Relaxed surfaces of In3Pd4Cu3Ni2 (P4/mmm)

Miller indices refer to the conventional cell with roughly a = 3.1 Å, c = 18.3 Å. A slab's termination, or an adsorbate's site, needn't be the most stable one. Unless it was free, the lattice is the bulk crystal's, which may come from another functional.

A (001) slab (12 Cu, 12 In, 8 Ni and 16 Pd atoms), relaxed in r2SCAN with the first 38 atoms held:
48
Lattice="4.3558 0 0 0 4.3558 0 0 0 51.2462" pbc="T T F"
Pd 2.178 0 12.473
Pd 0 2.178 12.473
Cu 0 0 13.951
Cu 2.178 2.178 13.951
Ni 2.178 0 15.184
Ni 0 2.178 15.184
Cu 0 0 16.397
Cu 2.178 2.178 16.397
Ni 2.178 0 17.61
Ni 0 2.178 17.61
Cu 0 0 18.842
Cu 2.178 2.178 18.842
Pd 2.178 0 20.321
Pd 0 2.178 20.321
In 0 0 22.023
In 2.178 2.178 22.023
Pd 2.178 0 23.809
Pd 0 2.178 23.809
In 0 0 25.623
In 2.178 2.178 25.623
Pd 2.178 0 27.437
Pd 0 2.178 27.437
In 0 0 29.223
In 2.178 2.178 29.223
Pd 2.178 0 30.926
Pd 0 2.178 30.926
Cu 0 0 32.404
Cu 2.178 2.178 32.404
Ni 2.178 0 33.637
Ni 0 2.178 33.637
Cu 0 0 34.85
Cu 2.178 2.178 34.85
Ni 2.178 0 36.063
Ni 0 2.178 36.063
Cu 0 0 37.295
Cu 2.178 2.178 37.295
Pd 2.178 0 38.774
Pd 0 2.178 38.774
In 0 0 7.329
Pd 2.178 0 8.982
Pd 0 2.178 8.982
In 2.178 2.178 10.683
In 0 0 10.806
In 2.178 2.178 40.44
In 0 0 40.564
Pd 2.178 0 42.265
Pd 0 2.178 42.265
In 2.178 2.178 43.918

A (001) slab (6 Cu, 6 In, 4 Ni and 8 Pd atoms), relaxed in r2SCAN with the first 18 atoms held:
24
Lattice="3.08 0 0 0 3.08 0 0 0 49.4322" pbc="T T F"
Cu 0 0 12.137
Ni 1.54 1.54 13.37
Cu 0 0 14.583
Ni 1.54 1.54 15.796
Cu 0 0 17.028
Pd 1.54 1.54 18.507
In 0 0 20.209
Pd 1.54 1.54 21.995
In 0 0 23.809
Pd 1.54 1.54 25.623
In 0 0 27.409
Pd 1.54 1.54 29.112
Cu 0 0 30.59
Ni 1.54 1.54 31.823
Cu 0 0 33.036
Ni 1.54 1.54 34.249
Cu 0 0 35.481
Pd 1.54 1.54 36.96
Pd 1.54 1.54 7.292
In 0 0 8.9
Pd 1.54 1.54 10.664
In 0 0 38.679
Pd 1.54 1.54 40.43
In 0 0 42.358

A (103) slab (24 Cu, 24 In, 16 Ni and 32 Pd atoms), relaxed in r2SCAN with the first 38 atoms held:
96
Lattice="3.08 0 0 0 41.2744 0 0 0 27.5461" pbc="T T F"
Pd 1.54 2.311 11.831
Pd 1.54 22.949 11.831
Ni 1.54 9.234 11.853
Ni 1.54 29.871 11.853
Cu 0 13.195 12.114
Cu 0 33.832 12.114
In 0 0 12.396
In 0 20.637 12.396
Cu 0 7.442 12.678
Cu 0 28.08 12.678
Ni 1.54 11.403 12.939
Ni 1.54 32.04 12.939
Pd 1.54 18.326 12.961
Pd 1.54 38.963 12.961
Pd 1.54 5.431 13.393
Pd 1.54 26.068 13.393
In 0 16.039 13.538
In 0 36.677 13.538
Cu 0 9.629 13.773
Cu 0 30.266 13.773
In 0 3.219 14.008
In 0 23.856 14.008
Pd 1.54 13.827 14.153
Pd 1.54 34.465 14.153
Pd 1.54 0.932 14.585
Ni 1.54 7.855 14.607
Pd 1.54 21.57 14.585
Ni 1.54 28.492 14.607
Cu 0 11.816 14.868
Cu 0 32.453 14.868
In 0 19.258 15.15
In 0 39.895 15.15
Cu 0 6.063 15.432
Cu 0 26.701 15.432
Ni 1.54 10.024 15.693
Pd 1.54 16.947 15.715
Ni 1.54 30.661 15.693
Pd 1.54 37.584 15.715
Cu 0 30.529 7.557
Pd 1.54 8.06 8.104
Pd 1.54 28.57 8.075
In 0 5.859 8.236
In 0 26.368 8.214
Cu 0 32.749 8.588
Pd 1.54 3.707 9.112
Pd 1.54 24.25 9.126
Ni 1.54 31.035 9.322
In 0 1.395 9.384
Ni 1.54 10.413 9.389
In 0 21.95 9.384
Cu 0 35 9.606
Cu 0 29.292 10.021
Cu 0 8.672 10.052
Pd 1.54 19.784 10.289
Ni 1.54 33.306 10.346
Pd 1.54 40.488 10.264
Ni 1.54 12.651 10.365
In 0 17.449 10.541
In 0 38.167 10.497
Pd 1.54 6.694 10.649
Pd 1.54 27.322 10.666
Cu 0 10.963 11.121
Cu 0 31.577 11.109
In 0 4.546 11.224
In 0 25.175 11.216
Pd 1.54 15.26 11.375
Pd 1.54 35.999 11.379
Pd 1.54 3.895 16.167
Pd 1.54 24.635 16.17
In 0 14.721 16.33
In 0 35.349 16.322
Cu 0 8.318 16.437
Cu 0 28.932 16.425
Pd 1.54 12.574 16.88
Pd 1.54 33.202 16.897
In 0 1.728 17.049
In 0 22.446 17.005
Ni 1.54 6.59 17.2
Ni 1.54 27.244 17.181
Pd 1.54 20.111 17.257
Pd 1.54 40.681 17.282
Cu 0 10.603 17.525
Cu 0 31.224 17.494
Cu 0 4.896 17.939
Ni 1.54 8.86 18.225
In 0 17.945 18.162
Ni 1.54 29.483 18.156
In 0 38.5 18.162
Pd 1.54 15.645 18.42
Pd 1.54 36.189 18.434
Cu 0 7.146 18.959
In 0 13.527 19.332
In 0 34.037 19.31
Pd 1.54 31.836 19.442
Pd 1.54 11.325 19.472
Cu 0 9.365 19.99
